Relaxed structures from a DFT study of the reaction PH2C(CH3)3(g) → PH2* + C(CH3)3* (dissociative adsorption) at two bonded surface atoms (bare Ge and bare Ge) on otherwise H-covered Ge(110)

They can include metastable forms and reference structures, such as a clean host or a free molecule. Learned potentials proposed many of the starting structures, and made any amorphous part.

A slab (C4Ge60H33P), relaxed in r2SCAN+rVV10 with the first 24 atoms held:
98
Lattice="12.0007 0 0 0 11.3144 0 0 0 27.5" pbc="T T F"
H 0 0.889 6
H 4 0.889 6
H 8.001 0.889 6
H 2 3.354 6
H 6 3.354 6
H 10.001 3.354 6
H 0 6.546 6
H 4 6.546 6
H 8.001 6.546 6
H 2 9.011 6
H 6 9.011 6
H 10.001 9.011 6
Ge 0 0 7.257
Ge 4 0 7.257
Ge 8.001 0 7.257
Ge 2 4.243 7.257
Ge 6 4.243 7.257
Ge 10.001 4.243 7.257
Ge 0 5.657 7.257
Ge 4 5.657 7.257
Ge 8.001 5.657 7.257
Ge 2 9.9 7.257
Ge 6 9.9 7.257
Ge 10.001 9.9 7.257
Ge 0.004 1.416 9.235
Ge 3.996 1.415 9.237
Ge 8 1.414 9.235
Ge 2.001 2.834 9.248
Ge 5.997 2.825 9.233
Ge 10.002 2.827 9.236
Ge 0.002 7.071 9.234
Ge 3.999 7.075 9.237
Ge 8 7.076 9.234
Ge 1.998 8.485 9.236
Ge 5.998 8.485 9.238
Ge 10.004 8.482 9.235
Ge 0.002 0.005 11.23
Ge 3.991 0.002 11.233
Ge 5.997 4.245 11.219
Ge 10.007 4.253 11.22
Ge 0.008 5.663 11.226
Ge 3.991 5.656 11.228
Ge 8 5.658 11.222
Ge 1.997 9.895 11.231
Ge 5.991 9.9 11.233
Ge 10.01 9.891 11.23
Ge 8.006 11.3 11.218
Ge 1.996 4.232 11.259
Ge 3.957 1.434 13.213
Ge 8.023 1.424 13.185
Ge 0.02 1.451 13.2
Ge 5.998 2.79 13.18
Ge 10.008 2.845 13.21
Ge 0.002 7.031 13.249
Ge 3.995 7.076 13.234
Ge 8.007 7.073 13.216
Ge 1.979 8.476 13.228
Ge 6.007 8.481 13.234
Ge 10.018 8.472 13.225
Ge 1.993 2.906 13.321
Ge 6.008 4.22 15.141
Ge 3.857 5.415 15.058
Ge 3.993 0.001 15.189
Ge 8.025 0.021 15.163
Ge 11.982 0.026 15.169
Ge 10.028 4.269 15.188
Ge 0.1 5.564 15.201
Ge 8.003 5.623 15.171
Ge 1.972 9.95 15.175
Ge 10.005 9.925 15.181
Ge 6.022 9.968 15.169
Ge 1.935 3.918 15.605
H 8.018 0.911 16.422
H 11.986 0.9 16.439
H 6.004 3.321 16.398
H 9.973 3.347 16.425
H 7.968 6.516 16.436
H 11.97 6.524 16.413
H 3.996 0.879 16.457
H 1.914 9.076 16.452
H 6.087 9.119 16.459
H 10.001 9.056 16.455
H 3.761 8.073 16.925
P 4.278 6.763 16.98
H 5.657 7.022 17.105
H 1.825 5.465 18.021
H 3.934 4.056 18.119
H 1.841 7.149 18.571
C 2.263 6.156 18.743
C 3.79 6.163 18.66
H 5.442 4.736 18.758
C 4.354 4.753 18.847
H 5.471 7.153 19.646
H 4.005 8.144 19.555
H 1.967 5.829 19.743
C 4.381 7.128 19.691
H 4.091 4.398 19.847
H 4.091 6.794 20.692

A slab (C4Ge60H33P), relaxed in r2SCAN+rVV10 with the first 24 atoms held:
98
Lattice="12.0007 0 0 0 11.3144 0 0 0 27.5" pbc="T T F"
H 0 0.889 6
H 4 0.889 6
H 8.001 0.889 6
H 2 3.354 6
H 6 3.354 6
H 10.001 3.354 6
H 0 6.546 6
H 4 6.546 6
H 8.001 6.546 6
H 2 9.011 6
H 6 9.011 6
H 10.001 9.011 6
Ge 0 0 7.257
Ge 4 0 7.257
Ge 8.001 0 7.257
Ge 2 4.243 7.257
Ge 6 4.243 7.257
Ge 10.001 4.243 7.257
Ge 0 5.657 7.257
Ge 4 5.657 7.257
Ge 8.001 5.657 7.257
Ge 2 9.9 7.257
Ge 6 9.9 7.257
Ge 10.001 9.9 7.257
Ge 0.001 1.415 9.238
Ge 4.002 1.416 9.236
Ge 7.996 1.418 9.234
Ge 2.001 2.825 9.237
Ge 5.998 2.829 9.234
Ge 10.001 2.824 9.235
Ge 0.002 7.075 9.232
Ge 3.999 7.066 9.247
Ge 7.999 7.073 9.236
Ge 2.004 8.486 9.237
Ge 5.996 8.484 9.235
Ge 10 8.486 9.235
Ge 0.008 0 11.232
Ge 4.002 0.005 11.23
Ge 7.99 0.009 11.23
Ge 2.008 4.245 11.228
Ge 5.991 4.237 11.226
Ge 10 4.242 11.222
Ge 7.993 5.647 11.219
Ge 0.002 5.655 11.219
Ge 2.009 9.898 11.232
Ge 5.998 9.895 11.229
Ge 9.994 9.915 11.217
Ge 4.003 5.668 11.259
Ge 4.019 1.424 13.227
Ge 7.982 1.428 13.225
Ge 11.992 1.418 13.234
Ge 2.004 2.823 13.233
Ge 9.993 2.828 13.217
Ge 5.997 2.869 13.249
Ge 0.001 7.109 13.179
Ge 7.991 7.056 13.209
Ge 2.042 8.466 13.211
Ge 5.979 8.451 13.2
Ge 9.977 8.475 13.184
Ge 4.007 6.995 13.321
Ge 2.143 4.485 15.058
Ge 11.992 5.681 15.142
Ge 5.899 4.337 15.201
Ge 9.996 4.278 15.172
Ge 7.972 5.633 15.187
Ge 2.005 9.899 15.187
Ge 6.017 9.875 15.17
Ge 9.974 9.878 15.162
Ge 11.977 11.246 15.168
Ge 4.026 11.265 15.173
Ge 7.995 11.289 15.18
Ge 4.065 5.983 15.605
H 4.081 0.826 16.45
H 6.033 3.377 16.413
H 10.028 3.385 16.437
H 8.025 6.554 16.424
H 11.997 6.581 16.398
H 6.013 9.001 16.439
H 9.981 8.988 16.421
H 7.999 0.844 16.455
H 11.911 0.78 16.459
H 2.002 9.018 16.454
H 2.238 1.833 16.935
P 1.716 3.141 16.982
H 0.337 2.88 17.102
H 4.167 4.441 18.027
H 2.059 5.855 18.119
H 4.146 2.759 18.582
C 2.198 3.747 18.662
C 3.725 3.753 18.75
H 0.548 5.177 18.753
C 1.636 5.158 18.846
H 1.974 1.767 19.559
H 0.513 2.767 19.649
C 1.603 2.785 19.694
H 4.019 4.082 19.75
H 1.896 5.513 19.846
H 1.894 3.118 20.695

A slab (C4Ge60H33P), relaxed in r2SCAN+rVV10 with the first 24 atoms held:
98
Lattice="12.0007 0 0 0 11.3144 0 0 0 27.5" pbc="T T F"
H 0 0.889 6
H 4 0.889 6
H 8.001 0.889 6
H 2 3.354 6
H 6 3.354 6
H 10.001 3.354 6
H 0 6.546 6
H 4 6.546 6
H 8.001 6.546 6
H 2 9.011 6
H 6 9.011 6
H 10.001 9.011 6
Ge 0 0 7.257
Ge 4 0 7.257
Ge 8.001 0 7.257
Ge 2 4.243 7.257
Ge 6 4.243 7.257
Ge 10.001 4.243 7.257
Ge 0 5.657 7.257
Ge 4 5.657 7.257
Ge 8.001 5.657 7.257
Ge 2 9.9 7.257
Ge 6 9.9 7.257
Ge 10.001 9.9 7.257
Ge 0.003 1.416 9.235
Ge 4.002 1.419 9.23
Ge 7.995 1.416 9.236
Ge 2.001 2.83 9.246
Ge 5.999 2.832 9.236
Ge 10 2.823 9.233
Ge 0.004 7.075 9.231
Ge 7.999 7.074 9.233
Ge 2.005 8.484 9.237
Ge 5.996 8.481 9.234
Ge 10 8.484 9.235
Ge 3.998 7.063 9.252
Ge 4.004 0 11.212
Ge 7.987 0.004 11.23
Ge 5.994 4.244 11.226
Ge 9.999 4.246 11.217
Ge 0.004 5.655 11.217
Ge 7.997 5.656 11.219
Ge 2.011 9.894 11.234
Ge 5.994 9.887 11.231
Ge 9.994 9.913 11.218
Ge 0.008 11.309 11.221
Ge 2.011 4.245 11.252
Ge 4.004 5.672 11.272
Ge 4.028 1.418 13.198
Ge 7.98 1.428 13.221
Ge 11.984 1.411 13.215
Ge 2.002 2.793 13.249
Ge 9.99 2.826 13.205
Ge 5.997 2.872 13.242
Ge 0.003 7.118 13.171
Ge 7.997 7.069 13.208
Ge 5.975 8.447 13.208
Ge 2.046 8.471 13.224
Ge 9.984 8.493 13.2
Ge 4.002 6.983 13.351
Ge 2.134 4.44 15.084
Ge 11.988 5.67 15.118
Ge 4.037 11.277 15.142
Ge 5.901 4.333 15.2
Ge 9.984 4.277 15.156
Ge 7.967 5.638 15.174
Ge 2.011 9.922 15.189
Ge 6.023 9.882 15.17
Ge 9.991 9.907 15.181
Ge 7.997 11.3 15.184
Ge 11.992 11.285 15.172
Ge 4.047 5.95 15.642
H 4.098 0.882 16.38
H 11.957 0.884 16.419
H 6.087 3.371 16.401
H 10.012 3.386 16.421
H 0.004 6.559 16.385
H 8.027 6.551 16.418
H 6.008 9.015 16.445
H 9.996 9.013 16.437
H 7.99 0.862 16.454
H 2.012 9.054 16.465
P 1.499 3.685 17.307
H 0.169 3.218 17.387
H 2.361 0.866 17.607
H 4.273 2.655 17.648
H 1.345 4.96 17.887
C 2.059 1.274 18.571
C 3.859 3.047 18.577
H 4.076 4.117 18.618
H 0.997 1.07 18.713
C 2.361 2.768 18.686
H 2.617 0.742 19.346
H 4.378 2.562 19.408
C 1.807 3.309 20.007
H 0.725 3.184 20.077
H 2.046 4.365 20.142
H 2.262 2.751 20.831

A slab (C4Ge60H33P), relaxed in r2SCAN+rVV10 with the first 24 atoms held:
98
Lattice="12.0007 0 0 0 11.3144 0 0 0 27.5" pbc="T T F"
H 0 0.889 6
H 4 0.889 6
H 8.001 0.889 6
H 2 3.354 6
H 6 3.354 6
H 10.001 3.354 6
H 0 6.546 6
H 4 6.546 6
H 8.001 6.546 6
H 2 9.011 6
H 6 9.011 6
H 10.001 9.011 6
Ge 0 0 7.257
Ge 4 0 7.257
Ge 8.001 0 7.257
Ge 2 4.243 7.257
Ge 6 4.243 7.257
Ge 10.001 4.243 7.257
Ge 0 5.657 7.257
Ge 4 5.657 7.257
Ge 8.001 5.657 7.257
Ge 2 9.9 7.257
Ge 6 9.9 7.257
Ge 10.001 9.9 7.257
Ge 0.008 1.417 9.239
Ge 3.993 1.413 9.239
Ge 7.999 1.422 9.225
Ge 5.991 2.818 9.226
Ge 10.005 2.822 9.23
Ge 0.01 7.072 9.23
Ge 3.994 7.068 9.241
Ge 7.997 7.077 9.231
Ge 2.002 8.491 9.238
Ge 5.993 8.488 9.24
Ge 10.007 8.483 9.23
Ge 2.003 2.836 9.267
Ge 0.012 0.022 11.246
Ge 3.992 0.02 11.247
Ge 8.005 0.01 11.209
Ge 5.982 4.223 11.215
Ge 10.008 4.245 11.21
Ge 0.014 5.642 11.206
Ge 7.985 5.625 11.193
Ge 3.993 5.65 11.237
Ge 2.003 9.907 11.231
Ge 5.997 9.919 11.226
Ge 10.008 9.916 11.204
Ge 2.002 4.216 11.312
Ge 9.975 8.435 13.132
Ge 8.021 1.445 13.183
Ge 5.999 2.819 13.214
Ge 10.013 2.855 13.213
Ge 7.986 7.045 13.159
Ge 4.015 7.086 13.216
Ge 11.998 7.067 13.17
Ge 1.997 8.475 13.209
Ge 6.017 8.489 13.204
Ge 3.987 1.412 13.272
Ge 11.997 1.425 13.265
Ge 2 2.859 13.403
Ge 8.029 0.01 15.127
Ge 9.928 9.813 15.099
Ge 11.899 11.188 15.141
Ge 6.029 4.273 15.163
Ge 10.017 4.297 15.175
Ge 0.003 5.708 15.175
Ge 4.045 5.699 15.218
Ge 8.014 5.666 15.153
Ge 1.95 9.89 15.188
Ge 6.057 9.932 15.162
Ge 3.999 11.227 15.205
Ge 2.024 4.352 15.419
H 8.084 0.865 16.408
H 6.095 3.383 16.418
H 9.995 3.404 16.433
H 8.011 6.584 16.392
H 11.883 6.694 16.354
H 9.903 8.946 16.371
H 1.883 8.996 16.441
H 6.212 9.093 16.438
H 11.704 0.606 16.467
H 4.028 0.765 16.486
H 4.076 8.22 16.563
H 1.71 1.574 16.775
H 0.216 2.491 17.017
H 3.981 2.706 17.194
P 4.212 6.963 17.201
H 5.631 7.01 17.156
C 2.017 3.644 17.336
C 1.236 2.35 17.377
C 3.437 3.404 17.831
H 4.015 4.326 17.906
H 0.268 4.788 17.964
C 1.326 4.683 18.214
H 1.795 5.666 18.157
H 1.175 1.975 18.407
H 3.391 2.967 18.836
H 1.385 4.35 19.257

A slab (C4Ge60H33P), relaxed in r2SCAN+rVV10 with the first 24 atoms held:
98
Lattice="12.0007 0 0 0 11.3144 0 0 0 27.5" pbc="T T F"
H 0 0.889 6
H 4 0.889 6
H 8.001 0.889 6
H 2 3.354 6
H 6 3.354 6
H 10.001 3.354 6
H 0 6.546 6
H 4 6.546 6
H 8.001 6.546 6
H 2 9.011 6
H 6 9.011 6
H 10.001 9.011 6
Ge 0 0 7.257
Ge 4 0 7.257
Ge 8.001 0 7.257
Ge 2 4.243 7.257
Ge 6 4.243 7.257
Ge 10.001 4.243 7.257
Ge 0 5.657 7.257
Ge 4 5.657 7.257
Ge 8.001 5.657 7.257
Ge 2 9.9 7.257
Ge 6 9.9 7.257
Ge 10.001 9.9 7.257
Ge 0.002 1.415 9.238
Ge 4.002 1.416 9.236
Ge 7.996 1.418 9.235
Ge 2.001 2.825 9.237
Ge 5.998 2.829 9.234
Ge 10.001 2.824 9.235
Ge 0.003 7.075 9.233
Ge 3.999 7.066 9.248
Ge 7.999 7.073 9.236
Ge 2.004 8.486 9.237
Ge 5.996 8.484 9.235
Ge 10 8.486 9.235
Ge 0.008 0 11.233
Ge 4.002 0.005 11.231
Ge 7.99 0.009 11.23
Ge 2.009 4.243 11.229
Ge 5.991 4.236 11.226
Ge 10 4.242 11.222
Ge 7.993 5.647 11.219
Ge 0.003 5.654 11.219
Ge 2.009 9.898 11.233
Ge 5.998 9.895 11.23
Ge 9.994 9.914 11.218
Ge 4.004 5.667 11.259
Ge 4.02 1.424 13.229
Ge 7.982 1.427 13.225
Ge 11.993 1.419 13.235
Ge 2.005 2.823 13.236
Ge 9.993 2.827 13.217
Ge 5.998 2.869 13.249
Ge 0.001 7.109 13.18
Ge 7.992 7.054 13.21
Ge 5.98 8.449 13.2
Ge 2.042 8.466 13.213
Ge 9.978 8.475 13.185
Ge 4.007 6.994 13.321
Ge 2.143 4.485 15.059
Ge 11.992 5.68 15.142
Ge 5.899 4.336 15.201
Ge 9.998 4.276 15.172
Ge 7.973 5.63 15.188
Ge 2.007 9.898 15.189
Ge 6.019 9.873 15.17
Ge 9.976 9.878 15.163
Ge 11.979 11.246 15.169
Ge 4.028 11.263 15.174
Ge 7.995 11.289 15.181
Ge 4.066 5.982 15.605
H 6.029 3.376 16.413
H 10.034 3.383 16.437
H 8.027 6.552 16.425
H 11.997 6.579 16.398
H 6.015 8.999 16.44
H 9.983 8.988 16.423
H 4.085 0.821 16.452
H 7.998 0.843 16.455
H 11.914 0.782 16.457
H 2.003 9.018 16.457
H 2.249 1.832 16.927
P 1.725 3.139 16.982
H 0.347 2.873 17.107
H 4.176 4.44 18.027
H 2.066 5.848 18.12
H 4.16 2.757 18.577
C 2.21 3.741 18.662
C 3.737 3.749 18.748
H 0.557 5.168 18.757
C 1.645 5.151 18.848
H 1.993 1.76 19.558
H 0.528 2.753 19.648
C 1.618 2.776 19.694
H 4.031 4.076 19.749
H 1.907 5.506 19.848
H 1.908 3.11 20.694

A slab (C4Ge60H33P), relaxed in r2SCAN+rVV10 with the first 24 atoms held:
98
Lattice="12.0007 0 0 0 11.3144 0 0 0 27.5" pbc="T T F"
H 0 0.889 6
H 4 0.889 6
H 8.001 0.889 6
H 2 3.354 6
H 6 3.354 6
H 10.001 3.354 6
H 0 6.546 6
H 4 6.546 6
H 8.001 6.546 6
H 2 9.011 6
H 6 9.011 6
H 10.001 9.011 6
Ge 0 0 7.257
Ge 4 0 7.257
Ge 8.001 0 7.257
Ge 2 4.243 7.257
Ge 6 4.243 7.257
Ge 10.001 4.243 7.257
Ge 0 5.657 7.257
Ge 4 5.657 7.257
Ge 8.001 5.657 7.257
Ge 2 9.9 7.257
Ge 6 9.9 7.257
Ge 10.001 9.9 7.257
Ge 0.002 1.415 9.238
Ge 4.001 1.415 9.236
Ge 7.998 1.418 9.235
Ge 2.001 2.825 9.237
Ge 5.999 2.829 9.236
Ge 10.002 2.824 9.232
Ge 0.003 7.074 9.235
Ge 3.999 7.066 9.246
Ge 7.999 7.073 9.236
Ge 2.004 8.485 9.237
Ge 5.997 8.483 9.233
Ge 10.001 8.485 9.237
Ge 0.008 0.002 11.233
Ge 4.001 -0.001 11.228
Ge 7.994 0.006 11.228
Ge 2.012 4.245 11.228
Ge 5.991 4.238 11.228
Ge 9.999 4.243 11.217
Ge 7.994 5.649 11.22
Ge 0.003 5.652 11.224
Ge 2.004 9.895 11.234
Ge 6.001 9.897 11.223
Ge 9.998 9.909 11.225
Ge 4.005 5.672 11.258
Ge 4.023 1.418 13.223
Ge 7.982 1.426 13.221
Ge 11.996 1.424 13.231
Ge 2.013 2.822 13.232
Ge 9.991 2.825 13.206
Ge 5.997 2.867 13.249
Ge 0.003 7.088 13.201
Ge 7.993 7.057 13.211
Ge 2.034 8.465 13.216
Ge 5.986 8.457 13.191
Ge 9.986 8.471 13.198
Ge 4.012 7.011 13.312
Ge 2.142 4.494 15.047
Ge 5.88 4.345 15.195
Ge 9.97 4.256 15.17
Ge 7.96 5.63 15.186
Ge 11.975 5.644 15.168
Ge 1.998 9.902 15.188
Ge 6.02 9.873 15.165
Ge 9.979 9.888 15.172
Ge 4.025 11.256 15.168
Ge 7.994 11.292 15.18
Ge 11.978 11.265 15.174
Ge 4.056 6.002 15.586
H 4.081 0.805 16.449
H 9.984 3.346 16.417
H 6.001 3.392 16.418
H 8.02 6.547 16.426
H 11.988 6.55 16.422
H 6.018 8.995 16.432
H 9.987 9.002 16.435
H 11.919 0.823 16.453
H 7.996 0.85 16.452
H 1.993 9.024 16.458
H 1.763 1.844 16.952
P 2.268 3.159 17.025
H 3.636 2.912 17.252
H 11.759 4.513 17.909
H 1.903 5.874 18.162
H 11.709 2.817 18.41
C 0.133 3.796 18.64
C 1.661 3.764 18.669
C 2.229 5.161 18.921
H 3.321 5.16 18.934
H 1.757 1.773 19.563
H 11.768 4.101 19.625
C 2.152 2.777 19.731
H 3.242 2.721 19.76
H 1.876 5.511 19.895
H 1.806 3.115 20.712

A slab (C4Ge60H33P), relaxed in r2SCAN+rVV10 with the first 24 atoms held:
98
Lattice="12.0007 0 0 0 11.3144 0 0 0 27.5" pbc="T T F"
H 0 0.889 6
H 4 0.889 6
H 8.001 0.889 6
H 2 3.354 6
H 6 3.354 6
H 10.001 3.354 6
H 0 6.546 6
H 4 6.546 6
H 8.001 6.546 6
H 2 9.011 6
H 6 9.011 6
H 10.001 9.011 6
Ge 0 0 7.257
Ge 4 0 7.257
Ge 8.001 0 7.257
Ge 2 4.243 7.257
Ge 6 4.243 7.257
Ge 10.001 4.243 7.257
Ge 0 5.657 7.257
Ge 4 5.657 7.257
Ge 8.001 5.657 7.257
Ge 2 9.9 7.257
Ge 6 9.9 7.257
Ge 10.001 9.9 7.257
Ge 0.003 1.417 9.235
Ge 4.001 1.42 9.23
Ge 7.994 1.416 9.236
Ge 2.001 2.831 9.247
Ge 5.999 2.832 9.236
Ge 10 2.823 9.233
Ge 0.004 7.075 9.231
Ge 7.999 7.074 9.233
Ge 2.005 8.484 9.237
Ge 5.995 8.481 9.234
Ge 10 8.484 9.235
Ge 3.998 7.063 9.252
Ge 4.003 0 11.212
Ge 7.986 0.004 11.23
Ge 5.993 4.244 11.227
Ge 9.999 4.246 11.217
Ge 0.004 5.655 11.216
Ge 7.996 5.656 11.219
Ge 2.01 9.894 11.234
Ge 5.994 9.886 11.231
Ge 9.993 9.914 11.218
Ge 0.008 11.309 11.221
Ge 2.011 4.245 11.253
Ge 4.003 5.672 11.273
Ge 4.028 1.418 13.199
Ge 7.98 1.428 13.22
Ge 11.984 1.411 13.214
Ge 9.99 2.826 13.205
Ge 5.997 2.872 13.243
Ge 0.003 7.118 13.169
Ge 7.997 7.068 13.208
Ge 5.975 8.446 13.209
Ge 2.046 8.471 13.224
Ge 9.983 8.492 13.198
Ge 2.001 2.793 13.251
Ge 4.002 6.983 13.351
Ge 2.134 4.442 15.085
Ge 11.987 5.671 15.117
Ge 4.037 11.277 15.144
Ge 5.901 4.334 15.201
Ge 9.984 4.277 15.156
Ge 7.967 5.638 15.175
Ge 2.01 9.923 15.19
Ge 6.022 9.881 15.17
Ge 9.99 9.905 15.179
Ge 7.997 11.298 15.183
Ge 11.99 11.284 15.171
Ge 4.047 5.95 15.643
H 4.099 0.881 16.381
H 11.952 0.884 16.417
H 6.087 3.371 16.402
H 10.012 3.387 16.421
H 0.001 6.561 16.383
H 8.027 6.552 16.419
H 6.008 9.014 16.444
H 9.995 9.011 16.436
H 7.993 0.86 16.453
H 2.01 9.054 16.465
P 1.498 3.693 17.308
H 0.166 3.23 17.387
H 2.336 0.875 17.591
H 4.271 2.653 17.653
H 1.347 4.968 17.889
C 2.049 1.277 18.562
C 3.854 3.044 18.58
H 4.074 4.114 18.624
H 0.987 1.074 18.716
C 2.355 2.769 18.685
H 2.615 0.736 19.325
H 4.367 2.557 19.414
C 1.8 3.307 20.007
H 0.716 3.193 20.071
H 2.049 4.36 20.15
H 2.245 2.739 20.829
